Relaxed structures from a DFT study of one Cr atom on free-standing monolayer h-BN with a 21.8° tilt boundary of pentagons and heptagons, with N-N bonds

They can include metastable forms and reference structures, such as a clean host or a free molecule. Learned potentials proposed many of the starting structures, and made any amorphous part.

A slab (B48CrN48, net moment 4 μB), relaxed in r2SCAN+rVV10:
97
Lattice="13.253 0 0 0 19.338 0 0 0 14" pbc="T T F"
N 2.921 0 5.422
N 9.544 -0.001 5.416
B 3.783 1.109 5.535
B 10.407 1.109 5.53
N 5.155 0.716 5.592
N 11.78 0.718 5.579
B 3.783 18.233 5.574
B 10.406 18.234 5.562
N 5.155 18.626 5.617
N 11.781 18.628 5.6
B 1.527 0.006 5.683
B 8.15 0.003 5.685
N 3.29 2.401 5.748
N 9.916 2.4 5.748
N 0.956 1.366 5.819
N 7.582 1.365 5.824
B 6.173 1.687 5.813
B 12.799 1.688 5.808
N 3.291 16.948 5.824
N 9.915 16.948 5.815
B 1.865 2.527 5.901
B 8.491 2.527 5.904
B 6.172 17.661 5.862
B 12.801 17.672 5.87
N 0.959 17.983 5.858
N 7.582 17.982 5.863
N 5.678 3.065 5.994
N 12.304 3.064 5.992
B 4.265 3.411 6.023
B 10.891 3.41 6.024
B 1.867 16.823 5.971
B 8.488 16.823 5.971
B 4.266 15.941 6.112
B 10.883 15.94 6.115
N 5.677 16.287 6.076
N 12.303 16.291 6.092
N 1.395 3.863 6.178
N 8.021 3.862 6.181
B 6.609 4.139 6.239
B 13.236 4.139 6.238
N 3.784 4.727 6.345
N 10.411 4.726 6.346
B 6.608 15.215 6.331
B 13.24 15.21 6.336
N 1.395 15.491 6.269
N 8.021 15.492 6.272
B 2.348 4.929 6.417
B 8.975 4.928 6.419
N 3.784 14.628 6.444
N 10.409 14.626 6.442
N 6.141 5.479 6.53
N 12.767 5.479 6.53
B 2.35 14.424 6.514
B 8.972 14.425 6.515
B 4.735 5.79 6.594
B 11.362 5.789 6.594
N 6.14 13.875 6.626
N 12.767 13.873 6.623
B 4.735 13.563 6.686
B 11.36 13.562 6.685
N 1.869 6.236 6.772
N 8.495 6.235 6.773
B 0.448 6.532 6.822
B 7.074 6.533 6.823
N 4.271 7.126 6.903
N 10.898 7.126 6.903
B 0.449 12.817 6.907
B 7.073 12.818 6.908
N 1.869 13.117 6.867
N 8.495 13.117 6.867
N 4.271 12.224 6.978
N 10.897 12.223 6.977
B 2.843 7.255 7.069
B 9.47 7.255 7.069
N 6.59 7.882 7.13
N 13.217 7.881 7.13
B 5.181 8.266 7.103
B 11.807 8.266 7.103
B 5.181 11.078 7.148
B 11.807 11.078 7.147
B 2.844 12.091 7.144
B 9.469 12.091 7.144
N 6.59 11.464 7.189
N 13.217 11.463 7.188
N 4.631 9.671 7.259
N 11.258 9.671 7.258
N 2.358 8.492 7.521
N 8.985 8.492 7.52
B 0.96 8.838 7.467
B 7.587 8.839 7.467
B 3.191 9.668 7.487
B 9.817 9.668 7.486
B 0.961 10.497 7.497
B 7.587 10.498 7.497
N 2.359 10.843 7.566
N 8.985 10.843 7.566
Cr 12.219 17.101 8.584

A slab (B48CrN48, net moment 4 μB), relaxed in r2SCAN+rVV10:
97
Lattice="13.253 0 0 0 19.338 0 0 0 14" pbc="T T F"
Cr 3.638 13.914 5.161
N 2.896 0.027 6.713
N 9.523 0.027 6.712
B 3.76 1.134 6.848
B 10.386 1.133 6.847
B 3.76 18.259 6.836
B 10.386 18.258 6.838
N 5.132 0.741 6.894
N 11.759 0.741 6.894
N 5.133 18.65 6.887
N 11.759 18.65 6.889
B 1.502 0.027 6.974
B 8.129 0.027 6.973
N 0.933 1.387 7.136
N 7.56 1.387 7.135
B 6.15 1.708 7.128
B 12.776 1.708 7.129
N 3.268 2.421 7.086
N 9.894 2.421 7.084
N 3.267 16.969 7.064
N 9.894 16.968 7.066
B 6.151 17.683 7.115
B 12.775 17.681 7.116
N 0.933 18.003 7.126
N 7.56 18.003 7.126
B 1.842 2.547 7.235
B 8.469 2.547 7.234
B 1.84 16.844 7.215
B 8.469 16.842 7.216
N 5.655 3.083 7.332
N 12.282 3.083 7.331
B 4.246 15.963 7.331
B 10.868 15.958 7.342
N 5.657 16.305 7.31
N 12.281 16.305 7.311
B 4.243 3.429 7.366
B 10.869 3.429 7.365
N 1.373 3.88 7.524
N 7.999 3.88 7.524
N 1.37 15.509 7.502
N 7.999 15.507 7.501
B 6.587 4.156 7.581
B 13.213 4.156 7.581
N 3.762 14.637 7.646
B 6.589 15.231 7.558
B 13.21 15.231 7.558
N 3.762 4.744 7.694
N 10.388 4.743 7.693
B 2.317 14.438 7.73
B 8.952 14.441 7.74
N 10.388 14.643 7.668
B 2.326 4.946 7.764
B 8.952 4.945 7.764
N 6.118 5.496 7.876
N 12.745 5.497 7.874
B 4.713 5.807 7.937
B 11.339 5.807 7.936
B 4.718 13.571 7.908
B 11.338 13.579 7.913
N 6.12 13.89 7.855
N 12.744 13.89 7.852
N 1.847 6.253 8.117
N 8.473 6.253 8.119
B 0.422 12.836 8.145
B 7.054 12.835 8.143
N 1.845 13.134 8.102
N 8.473 13.134 8.097
B 0.426 6.551 8.16
B 7.052 6.551 8.162
N 4.249 7.145 8.237
N 10.875 7.145 8.236
N 4.249 12.241 8.225
N 10.875 12.242 8.219
B 2.821 7.277 8.401
B 9.448 7.276 8.403
B 5.159 8.287 8.42
B 11.785 8.288 8.418
B 5.16 11.097 8.412
B 11.784 11.1 8.409
N 6.568 11.485 8.443
N 13.194 11.486 8.445
B 2.82 12.111 8.392
B 9.448 12.111 8.385
N 6.568 7.903 8.456
N 13.194 7.904 8.454
N 11.236 9.695 8.548
N 4.609 9.694 8.551
N 2.336 8.52 8.837
N 8.963 8.519 8.839
B 0.938 8.866 8.774
B 7.565 8.865 8.776
B 3.168 9.695 8.778
B 9.795 9.695 8.776
B 0.937 10.525 8.772
B 7.565 10.524 8.769
N 2.336 10.872 8.835
N 8.963 10.871 8.829

A slab (B48CrN48, net moment 4 μB), relaxed in r2SCAN+rVV10:
97
Lattice="13.253 0 0 0 19.338 0 0 0 14" pbc="T T F"
Cr 12.404 15.813 4.958
N 2.92 0.012 6.914
N 9.545 0.012 6.919
B 3.783 1.12 7.039
B 10.408 1.119 7.046
B 3.782 18.244 7.05
B 10.407 18.245 7.048
N 5.155 0.727 7.091
N 11.781 0.727 7.095
N 5.155 18.636 7.098
N 11.781 18.638 7.096
B 1.526 0.015 7.176
B 8.15 0.013 7.179
N 0.956 1.375 7.328
N 7.582 1.373 7.333
B 6.172 1.696 7.322
B 12.8 1.696 7.322
N 3.29 2.409 7.268
N 9.916 2.408 7.277
N 3.29 16.956 7.29
N 9.914 16.957 7.286
B 6.171 17.668 7.331
B 12.803 17.675 7.318
N 0.958 17.992 7.34
N 7.581 17.99 7.338
B 1.865 2.536 7.419
B 8.491 2.534 7.426
B 1.867 16.831 7.439
B 8.487 16.83 7.434
N 5.678 3.072 7.516
N 12.304 3.071 7.518
B 4.266 3.418 7.547
B 10.883 15.941 7.55
N 5.677 16.293 7.534
N 12.305 16.288 7.504
B 10.892 3.417 7.552
B 4.265 15.947 7.569
N 1.395 3.869 7.704
N 8.021 3.868 7.709
N 1.397 15.498 7.734
N 8.02 15.495 7.72
B 6.609 4.145 7.765
B 13.236 4.145 7.763
B 6.608 15.219 7.78
B 13.241 15.212 7.776
N 3.784 4.733 7.872
N 10.411 4.732 7.877
B 2.349 4.935 7.943
B 8.975 4.934 7.948
N 3.785 14.633 7.899
N 10.409 14.63 7.889
B 2.35 14.43 7.971
B 8.972 14.428 7.96
N 6.141 5.485 8.058
N 12.767 5.486 8.057
B 4.735 5.796 8.119
B 11.362 5.796 8.121
B 4.735 13.568 8.138
B 11.361 13.565 8.134
N 6.14 13.879 8.074
N 12.767 13.878 8.078
N 1.869 6.242 8.299
N 8.496 6.241 8.303
B 0.448 6.54 8.345
B 7.074 6.539 8.348
N 1.869 13.123 8.322
N 8.495 13.121 8.314
N 4.271 7.133 8.423
N 10.898 7.133 8.425
N 4.271 12.23 8.439
N 10.898 12.229 8.435
B 0.449 12.822 8.365
B 7.074 12.823 8.359
B 2.844 7.264 8.589
B 9.47 7.264 8.592
N 6.591 7.89 8.647
N 13.217 7.89 8.645
B 5.181 8.275 8.612
B 11.807 8.275 8.612
B 5.181 11.087 8.619
B 11.807 11.086 8.619
B 2.844 12.098 8.606
B 9.469 12.098 8.599
N 6.59 11.472 8.654
N 13.217 11.472 8.658
N 4.631 9.681 8.751
N 11.258 9.681 8.75
N 2.359 8.504 9.032
N 8.986 8.504 9.034
B 0.961 8.85 8.972
B 7.587 8.851 8.973
B 3.191 9.68 8.979
B 9.817 9.68 8.978
B 0.961 10.509 8.979
B 7.587 10.51 8.975
N 2.359 10.856 9.042
N 8.985 10.856 9.038

A slab (B48CrN48, net moment 4 μB), relaxed in r2SCAN+rVV10:
97
Lattice="13.253 0 0 0 19.338 0 0 0 14" pbc="T T F"
Cr 0.896 18.252 4.84
N 2.946 19.329 7.008
N 9.569 19.329 7.023
B 3.808 1.102 7.123
B 10.431 1.1 7.137
B 1.544 0.003 7.242
N 5.18 0.708 7.188
N 11.805 0.708 7.194
B 3.808 18.225 7.167
B 10.429 18.224 7.17
N 5.179 18.618 7.216
N 11.804 18.618 7.215
N 3.315 2.394 7.336
B 8.174 19.332 7.284
N 0.979 1.363 7.414
N 7.606 1.357 7.424
B 6.197 1.679 7.409
B 12.822 1.682 7.408
N 9.94 2.391 7.353
N 3.316 16.939 7.419
N 9.94 16.939 7.42
B 12.816 17.645 7.449
N 0.979 17.967 7.438
B 1.89 2.523 7.492
B 8.515 2.518 7.504
B 6.197 17.651 7.456
N 7.606 17.973 7.459
N 5.702 3.057 7.59
N 12.328 3.058 7.593
B 4.289 3.404 7.615
B 10.915 3.403 7.624
B 1.893 16.805 7.559
B 8.514 16.813 7.566
B 4.291 15.93 7.702
B 10.913 15.93 7.702
N 5.702 16.277 7.667
N 12.326 16.274 7.667
N 1.419 3.856 7.774
N 8.045 3.854 7.78
B 0.007 4.132 7.834
B 6.633 4.131 7.836
N 3.808 4.719 7.94
N 10.434 4.719 7.945
B 0.006 15.201 7.915
B 6.633 15.204 7.918
N 1.419 15.479 7.858
N 8.045 15.481 7.861
B 2.373 4.922 8.012
B 8.998 4.921 8.017
N 3.808 14.617 8.031
N 10.434 14.616 8.032
N 6.164 5.471 8.128
N 12.791 5.472 8.128
B 2.373 14.412 8.1
B 8.998 14.414 8.102
B 4.759 5.782 8.191
B 11.385 5.782 8.193
N 6.165 13.864 8.211
N 12.791 13.862 8.209
B 4.759 13.552 8.271
B 11.385 13.552 8.27
N 1.893 6.228 8.371
N 8.519 6.227 8.373
B 0.472 6.525 8.421
B 7.098 6.524 8.422
N 4.295 7.117 8.502
N 10.921 7.118 8.503
B 0.472 12.807 8.492
B 7.098 12.808 8.493
N 1.893 13.106 8.452
N 8.519 13.106 8.453
N 4.295 12.213 8.565
N 10.921 12.213 8.564
B 2.867 7.247 8.668
B 9.494 7.247 8.669
N 6.614 7.873 8.731
N 13.241 7.873 8.731
B 5.205 8.257 8.702
B 11.831 8.258 8.702
B 5.205 11.069 8.738
B 11.831 11.069 8.737
B 2.868 12.08 8.731
B 9.494 12.081 8.731
N 6.614 11.454 8.778
N 13.241 11.454 8.778
N 4.655 9.662 8.855
N 11.282 9.662 8.855
N 2.383 8.483 9.123
N 9.009 8.483 9.123
B 0.984 8.83 9.067
B 7.61 8.83 9.067
B 3.215 9.659 9.084
B 9.841 9.66 9.083
B 0.985 10.489 9.092
B 7.611 10.489 9.091
N 2.383 10.835 9.16
N 9.009 10.835 9.159

A slab (B48CrN48, net moment 4 μB), relaxed in r2SCAN+rVV10:
97
Lattice="13.253 0 0 0 19.338 0 0 0 14" pbc="T T F"
Cr 1.901 19.328 4.752
N 2.909 0 7.083
N 9.536 0 7.127
B 3.776 1.111 7.24
B 3.776 18.228 7.241
N 5.145 0.715 7.298
N 11.772 0.714 7.309
B 10.399 1.107 7.258
B 10.399 18.231 7.258
N 5.145 18.624 7.299
N 11.772 18.624 7.309
B 1.5 0 7.352
B 8.141 0 7.388
N 0.945 1.365 7.547
N 7.572 1.361 7.545
B 6.163 1.683 7.535
B 12.786 1.685 7.54
N 3.28 2.394 7.486
N 9.906 2.395 7.492
N 3.28 16.944 7.489
N 9.906 16.943 7.493
B 6.163 17.655 7.537
B 12.786 17.653 7.541
N 0.945 17.974 7.548
N 7.572 17.977 7.546
B 1.854 2.524 7.641
B 8.481 2.521 7.641
B 1.855 16.815 7.643
B 8.481 16.817 7.642
N 5.668 3.057 7.736
N 12.293 3.059 7.739
N 5.668 16.281 7.738
N 12.293 16.279 7.741
B 4.256 3.404 7.769
B 10.881 3.405 7.77
B 4.256 15.934 7.772
B 10.881 15.934 7.772
N 1.385 3.855 7.931
N 8.011 3.855 7.928
N 1.385 15.484 7.934
N 8.011 15.484 7.93
B 6.6 4.131 7.985
B 13.225 4.132 7.987
B 6.6 15.207 7.988
B 13.225 15.207 7.989
N 3.774 4.718 8.099
N 10.4 4.719 8.097
N 3.774 14.621 8.102
N 10.4 14.619 8.099
B 2.338 4.921 8.17
B 8.965 4.921 8.167
B 2.338 14.418 8.172
B 8.965 14.417 8.169
N 6.13 5.471 8.28
N 12.757 5.472 8.28
B 4.725 5.782 8.342
B 11.351 5.783 8.341
B 4.725 13.556 8.344
B 11.351 13.556 8.342
N 6.13 13.867 8.282
N 12.757 13.866 8.281
N 1.859 6.228 8.523
N 8.485 6.229 8.521
N 1.859 13.11 8.525
N 8.485 13.11 8.523
B 0.438 6.526 8.567
B 7.064 6.526 8.566
N 4.261 7.12 8.644
N 10.887 7.121 8.642
N 4.261 12.219 8.645
N 10.887 12.218 8.643
B 0.438 12.812 8.568
B 7.064 12.812 8.568
B 2.834 7.251 8.809
B 9.46 7.252 8.808
B 5.171 8.263 8.828
B 11.797 8.263 8.827
B 5.171 11.076 8.829
B 11.797 11.075 8.828
B 2.834 12.087 8.81
B 9.46 12.087 8.809
N 6.58 7.878 8.863
N 13.207 7.878 8.862
N 6.58 11.461 8.864
N 13.207 11.46 8.863
N 4.622 9.669 8.963
N 11.248 9.669 8.962
N 2.349 8.493 9.247
N 8.975 8.493 9.247
B 0.95 8.839 9.186
B 7.577 8.839 9.186
B 3.181 9.669 9.19
B 9.807 9.669 9.19
B 0.95 10.499 9.186
B 7.577 10.499 9.186
N 2.349 10.845 9.248
N 8.975 10.845 9.248

A slab (B48CrN48, net moment 4 μB), relaxed in r2SCAN+rVV10:
97
Lattice="13.253 0 0 0 19.338 0 0 0 14" pbc="T T F"
N 2.928 19.331 5.529
N 9.551 19.331 5.509
B 3.791 1.103 5.64
B 10.411 1.103 5.629
N 5.164 0.711 5.698
N 11.788 0.711 5.687
B 3.791 18.227 5.684
B 10.411 18.225 5.665
N 5.163 18.62 5.726
N 11.789 18.618 5.708
N 9.924 2.395 5.846
B 1.535 19.335 5.788
B 8.157 19.335 5.785
N 0.965 1.361 5.919
N 7.591 1.36 5.926
B 6.181 1.682 5.916
B 12.81 1.685 5.917
N 3.299 2.395 5.85
N 3.299 16.943 5.94
N 9.924 16.941 5.922
B 1.875 2.523 6.002
B 8.498 2.522 6.004
B 6.181 17.655 5.971
B 12.81 17.652 5.97
N 0.965 17.976 5.967
N 7.591 17.977 5.968
N 5.686 3.06 6.096
N 12.313 3.06 6.093
B 4.274 3.407 6.124
B 10.9 3.406 6.123
B 1.874 16.817 6.086
B 8.498 16.817 6.079
B 4.274 15.937 6.228
B 10.9 15.936 6.218
N 5.687 16.283 6.19
N 12.313 16.281 6.181
N 1.404 3.858 6.279
N 8.03 3.857 6.281
B 6.618 4.134 6.34
B 13.245 4.135 6.339
N 3.793 4.723 6.445
N 10.419 4.721 6.445
B 6.618 15.211 6.444
B 13.245 15.21 6.442
N 1.403 15.488 6.387
N 8.03 15.487 6.383
B 2.357 4.925 6.517
B 8.983 4.924 6.519
N 6.149 5.475 6.632
N 12.776 5.475 6.631
B 2.357 14.422 6.631
B 8.983 14.421 6.626
N 3.793 14.624 6.562
N 10.419 14.624 6.555
B 4.744 5.785 6.695
B 11.37 5.785 6.696
N 6.149 13.871 6.738
N 12.776 13.87 6.736
B 4.744 13.559 6.8
B 11.37 13.559 6.796
N 1.878 6.231 6.874
N 8.504 6.23 6.875
B 0.457 6.528 6.925
B 7.083 6.527 6.925
N 4.28 7.121 7.006
N 10.907 7.12 7.006
B 0.457 12.814 7.018
B 7.083 12.814 7.017
N 1.878 13.113 6.98
N 8.505 13.113 6.977
N 4.28 12.219 7.089
N 10.907 12.219 7.085
B 9.479 7.25 7.173
B 2.852 7.25 7.173
N 6.599 7.876 7.236
N 13.226 7.876 7.235
B 5.19 8.261 7.209
B 11.816 8.261 7.208
B 5.19 11.074 7.256
B 11.816 11.074 7.254
N 6.599 11.459 7.296
N 13.226 11.459 7.296
B 2.852 12.086 7.254
B 9.479 12.086 7.25
N 4.641 9.665 7.366
N 11.267 9.665 7.364
N 2.368 8.486 7.628
N 8.994 8.486 7.628
B 0.969 8.833 7.574
B 7.596 8.833 7.574
B 3.2 9.662 7.594
B 9.826 9.662 7.592
B 0.969 10.492 7.604
B 7.596 10.492 7.603
N 2.368 10.837 7.672
N 8.995 10.837 7.67
Cr 11.819 0.043 8.491

A slab (B48CrN48, net moment 2 μB), relaxed in r2SCAN+rVV10:
97
Lattice="13.253 0 0 0 19.338 0 0 0 14" pbc="T T F"
Cr 12.408 19.312 4.907
N 11.795 1.268 6.079
N 11.796 18.049 6.112
B 10.45 1.204 6.59
B 10.451 18.121 6.62
N 9.636 19.331 6.575
N 2.91 19.334 6.831
B 12.769 1.887 6.909
B 1.479 19.335 6.946
N 5.164 0.712 7.038
B 3.784 1.103 6.969
N 0.915 1.401 7.041
B 12.77 17.445 6.954
B 3.784 18.23 6.998
N 0.915 17.933 7.075
N 5.164 18.622 7.056
B 8.252 19.335 7.05
N 3.295 2.397 7.194
N 7.629 1.335 7.28
B 6.205 1.658 7.289
N 9.944 2.357 7.274
B 1.859 2.531 7.306
N 3.295 16.943 7.251
N 9.945 16.983 7.329
B 6.205 17.681 7.324
N 7.63 18.003 7.309
B 1.86 16.809 7.36
B 8.527 2.487 7.466
N 5.701 3.034 7.518
B 4.282 3.388 7.529
B 8.527 16.854 7.517
N 12.314 3.105 7.565
B 10.895 3.388 7.62
B 4.282 15.955 7.593
N 12.315 16.239 7.63
N 5.701 16.309 7.577
N 1.408 3.853 7.696
B 10.895 15.955 7.685
N 8.045 3.81 7.819
B 6.631 4.098 7.823
N 1.408 15.49 7.763
B 0.001 4.139 7.856
N 3.803 4.702 7.881
B 0.001 15.205 7.925
B 6.632 15.247 7.888
N 8.045 15.534 7.884
N 10.419 4.682 8.034
B 2.366 4.908 7.967
B 2.367 14.436 8.037
N 3.804 14.642 7.951
B 8.986 4.883 8.083
N 6.16 5.444 8.11
B 4.755 5.764 8.145
N 10.419 14.663 8.105
N 12.784 5.458 8.214
B 4.755 13.58 8.21
N 6.16 13.9 8.177
B 8.986 14.461 8.152
B 11.374 5.752 8.277
B 11.374 13.592 8.343
N 12.784 13.886 8.283
N 1.889 6.212 8.359
N 8.508 6.2 8.411
B 7.088 6.504 8.411
N 4.291 7.108 8.441
N 1.89 13.131 8.426
B 0.468 6.517 8.451
N 4.291 12.234 8.494
B 0.468 12.826 8.513
B 7.088 12.839 8.471
N 8.508 13.143 8.477
N 10.912 7.099 8.554
B 2.865 7.24 8.618
B 5.198 8.254 8.63
N 10.912 12.242 8.607
B 9.48 7.233 8.682
N 6.604 7.865 8.673
N 13.235 7.871 8.737
B 11.822 8.252 8.719
B 5.199 11.085 8.661
N 6.605 11.474 8.713
B 2.865 12.099 8.672
B 9.48 12.107 8.735
N 4.654 9.668 8.766
N 11.274 9.668 8.846
B 11.822 11.087 8.751
N 13.236 11.467 8.779
N 2.385 8.489 9.047
B 0.986 8.837 9.023
B 7.595 8.836 8.985
B 3.215 9.667 8.997
B 9.827 9.667 9.036
B 0.986 10.496 9.045
B 7.596 10.498 9.007
N 8.992 8.492 9.062
N 2.385 10.843 9.08
N 8.992 10.841 9.093

A slab (B48CrN48), relaxed in r2SCAN+rVV10:
97
Lattice="13.253 0 0 0 19.338 0 0 0 14" pbc="T T F"
B 12.799 1.893 5.715
N 12.323 3.247 5.745
N 1.003 1.562 5.764
B 1.952 2.676 5.836
B 1.539 0.217 5.925
N 3.361 2.398 5.865
N 11.934 0.819 6.005
B 3.822 1.059 5.994
B 10.897 3.451 6
N 1.451 4.008 5.959
B 0.021 4.298 5.996
N 2.912 19.284 6.042
N 9.975 2.331 6.077
B 4.333 3.415 6.161
N 5.16 0.665 6.317
B 10.536 1.024 6.294
B 8.555 2.48 6.328
N 5.729 3.031 6.304
N 10.425 4.774 6.313
B 2.405 5.029 6.321
B 6.222 1.633 6.383
N 8.069 3.841 6.413
N 3.836 4.76 6.361
N 12.794 5.596 6.388
N 7.645 1.322 6.505
B 6.659 4.12 6.475
B 9.001 4.941 6.527
B 11.378 5.847 6.564
N 6.177 5.47 6.705
B 4.777 5.802 6.715
N 1.905 6.304 6.739
B 3.698 18.237 6.673
N 5.104 18.614 6.678
B 0.478 6.599 6.818
B 8.261 19.335 6.826
N 9.711 0.008 6.888
N 8.519 6.236 6.913
B 7.101 6.519 7.023
N 10.914 7.132 7.049
N 4.303 7.122 7.083
B 6.16 17.702 7.051
N 7.596 18.027 7.125
Cr 13.208 0.167 7.217
B 2.873 7.256 7.21
B 9.49 7.234 7.268
N 13.236 7.873 7.333
N 5.646 16.341 7.342
N 3.205 17.048 7.268
N 6.607 7.838 7.427
B 5.2 8.233 7.436
B 11.819 8.244 7.391
B 6.583 15.245 7.528
B 4.216 16.017 7.455
B 8.489 16.884 7.483
N 7.999 15.521 7.569
B 10.479 18.355 7.611
N 6.12 13.874 7.683
N 3.763 14.664 7.723
B 1.797 16.866 7.669
N 2.377 8.406 7.832
B 0.979 8.753 7.837
N 4.641 9.607 7.769
N 11.261 9.601 7.765
B 7.051 12.78 7.826
B 4.716 13.567 7.76
B 8.935 14.42 7.76
N 9.89 17.057 7.781
N 8.997 8.404 7.86
B 7.598 8.754 7.855
B 5.174 11.027 7.853
B 11.804 11.006 7.897
N 6.58 11.396 7.921
N 4.264 12.187 7.877
N 10.884 12.159 7.9
N 8.467 13.069 7.851
B 11.336 13.528 7.925
B 2.334 14.418 7.859
N 10.361 14.61 7.881
N 1.375 15.49 7.888
N 0.833 17.917 7.916
B 3.204 9.571 8
B 9.819 9.575 7.979
N 13.216 11.362 8.03
B 9.45 12.019 7.993
B 0.445 12.741 8.012
N 1.865 13.063 7.998
N 12.75 13.807 7.975
B 13.217 15.163 8.02
B 10.821 15.96 7.972
B 7.578 10.394 8.089
B 2.845 12.015 8.066
N 12.235 16.186 8.148
N 11.793 18.611 8.103
B 0.971 10.372 8.164
N 8.973 10.721 8.206
B 12.71 17.525 8.176
N 2.37 10.71 8.285

A slab (B48CrN48), relaxed in r2SCAN+rVV10:
97
Lattice="13.253 0 0 0 19.338 0 0 0 14" pbc="T T F"
N 2.386 8.494 4.931
N 8.993 8.496 4.917
N 2.386 10.848 4.927
N 8.993 10.846 4.914
B 0.987 8.841 4.96
B 7.597 8.84 4.998
B 3.216 9.671 4.996
B 9.828 9.671 4.957
B 0.987 10.501 4.958
B 7.597 10.502 4.996
N 11.275 9.671 5.147
N 13.236 7.873 5.237
N 4.655 9.671 5.227
N 13.236 11.47 5.233
B 9.481 7.234 5.287
N 6.606 7.866 5.302
B 5.199 8.256 5.349
B 11.823 8.254 5.26
B 5.199 11.086 5.346
B 11.823 11.089 5.256
N 6.606 11.476 5.298
B 2.866 12.101 5.344
B 9.482 12.108 5.283
N 10.913 7.1 5.415
B 2.866 7.242 5.351
N 10.913 12.243 5.41
B 0.469 6.517 5.515
N 4.292 7.108 5.528
N 4.292 12.235 5.523
B 0.469 12.826 5.508
B 7.089 12.839 5.549
N 8.509 13.143 5.547
N 1.89 6.212 5.605
N 8.509 6.2 5.553
B 7.089 6.504 5.555
N 1.891 13.131 5.597
N 12.785 5.457 5.749
B 11.375 5.751 5.687
B 11.375 13.592 5.68
N 12.785 13.886 5.741
B 4.756 5.763 5.819
B 4.756 13.58 5.812
N 6.162 13.899 5.846
N 10.42 4.681 5.927
B 8.987 4.883 5.879
N 6.162 5.444 5.853
B 8.987 14.46 5.873
N 10.42 14.662 5.921
B 2.368 4.908 5.995
B 2.368 14.435 5.987
N 8.046 3.809 6.146
B 0.002 4.138 6.107
B 6.633 4.097 6.142
N 3.804 4.702 6.082
N 3.804 14.642 6.073
B 0.002 15.205 6.099
B 6.633 15.246 6.135
N 8.046 15.534 6.14
B 10.896 3.388 6.344
N 1.409 3.853 6.268
N 1.409 15.49 6.26
B 10.896 15.955 6.338
N 12.315 3.104 6.399
B 4.283 3.388 6.437
B 4.283 15.955 6.429
N 12.315 16.239 6.392
N 5.702 16.309 6.443
B 8.528 2.487 6.506
N 5.702 3.034 6.45
B 8.528 16.855 6.5
N 7.631 1.337 6.701
B 6.207 1.66 6.69
N 9.945 2.359 6.695
B 1.861 2.532 6.664
B 1.861 16.811 6.658
N 9.946 16.984 6.69
B 6.207 17.683 6.685
N 7.631 18.005 6.698
N 3.296 2.399 6.775
N 3.296 16.944 6.767
B 8.253 0.002 6.945
N 5.165 0.717 6.949
N 0.916 1.405 6.938
N 0.916 17.937 6.934
N 5.165 18.626 6.946
B 1.48 0.002 7.048
B 3.786 1.108 7.013
B 3.785 18.235 7.008
B 12.771 1.891 7.064
B 12.771 17.451 7.059
N 2.912 0.002 7.163
N 9.637 0.002 7.419
B 10.452 1.212 7.39
B 10.452 18.129 7.387
N 11.797 1.279 7.899
N 11.797 18.062 7.895
Cr 12.413 -0.001 9.086

A slab (B48CrN48, net moment 4 μB), relaxed in r2SCAN+rVV10:
97
Lattice="13.253 0 0 0 19.338 0 0 0 14" pbc="T T F"
Cr 12.183 1.164 4.744
N 2.942 19.335 7.136
N 9.566 19.335 7.122
B 10.424 1.108 7.222
N 5.177 0.711 7.319
N 11.809 0.713 7.254
B 3.804 1.103 7.274
B 3.805 18.227 7.259
B 10.427 18.23 7.27
N 5.177 18.62 7.31
N 11.803 18.619 7.308
B 1.549 19.332 7.398
B 8.171 19.336 7.393
N 7.605 1.359 7.548
B 6.194 1.679 7.547
B 12.828 1.686 7.537
N 3.313 2.39 7.515
N 9.939 2.394 7.48
N 3.313 16.938 7.489
N 9.938 16.946 7.523
B 6.194 17.653 7.547
B 12.824 17.651 7.545
N 0.979 17.972 7.55
N 0.98 1.356 7.571
B 8.512 2.519 7.639
B 1.888 16.811 7.642
N 7.604 17.976 7.562
B 1.889 2.517 7.665
N 5.7 3.054 7.75
N 12.327 3.054 7.748
N 5.7 16.277 7.744
B 8.512 16.817 7.664
B 4.288 3.4 7.788
B 10.913 3.402 7.771
B 4.288 15.93 7.771
B 10.914 15.935 7.795
N 12.327 16.28 7.755
N 1.417 3.85 7.948
N 8.044 3.851 7.933
N 1.418 15.479 7.932
N 8.044 15.483 7.947
B 0.007 4.129 8
B 6.632 4.128 7.995
B 0.006 15.205 7.998
B 6.631 15.205 7.997
N 3.807 4.715 8.114
N 10.434 4.714 8.104
N 3.807 14.615 8.099
N 10.433 14.62 8.119
B 2.371 4.917 8.184
B 8.997 4.918 8.173
B 2.371 14.413 8.171
B 8.997 14.417 8.187
N 6.163 5.468 8.289
N 12.79 5.468 8.292
B 11.384 5.779 8.35
B 4.758 13.552 8.346
N 6.163 13.864 8.288
N 12.79 13.865 8.292
B 4.758 5.779 8.353
B 11.384 13.555 8.356
N 1.892 6.225 8.535
N 8.519 6.225 8.528
N 1.892 13.106 8.527
N 8.518 13.108 8.536
B 0.471 6.523 8.578
B 7.097 6.523 8.573
N 10.921 7.116 8.65
N 4.294 12.214 8.648
B 0.471 12.809 8.574
B 7.097 12.81 8.577
N 4.294 7.117 8.653
N 10.92 12.216 8.654
B 2.866 7.248 8.819
B 9.493 7.248 8.814
B 5.204 8.26 8.836
B 11.83 8.26 8.835
B 5.204 11.072 8.834
B 11.83 11.073 8.836
B 2.866 12.084 8.813
B 9.493 12.085 8.819
N 6.614 7.875 8.869
N 13.24 7.875 8.872
N 6.613 11.458 8.871
N 13.24 11.458 8.87
N 4.654 9.666 8.969
N 11.281 9.666 8.969
B 0.983 8.837 9.194
B 7.61 8.836 9.191
B 3.214 9.666 9.197
B 9.84 9.666 9.196
B 0.983 10.496 9.192
B 7.61 10.496 9.192
N 2.382 8.491 9.256
N 9.008 8.49 9.252
N 2.382 10.842 9.253
N 9.008 10.842 9.254
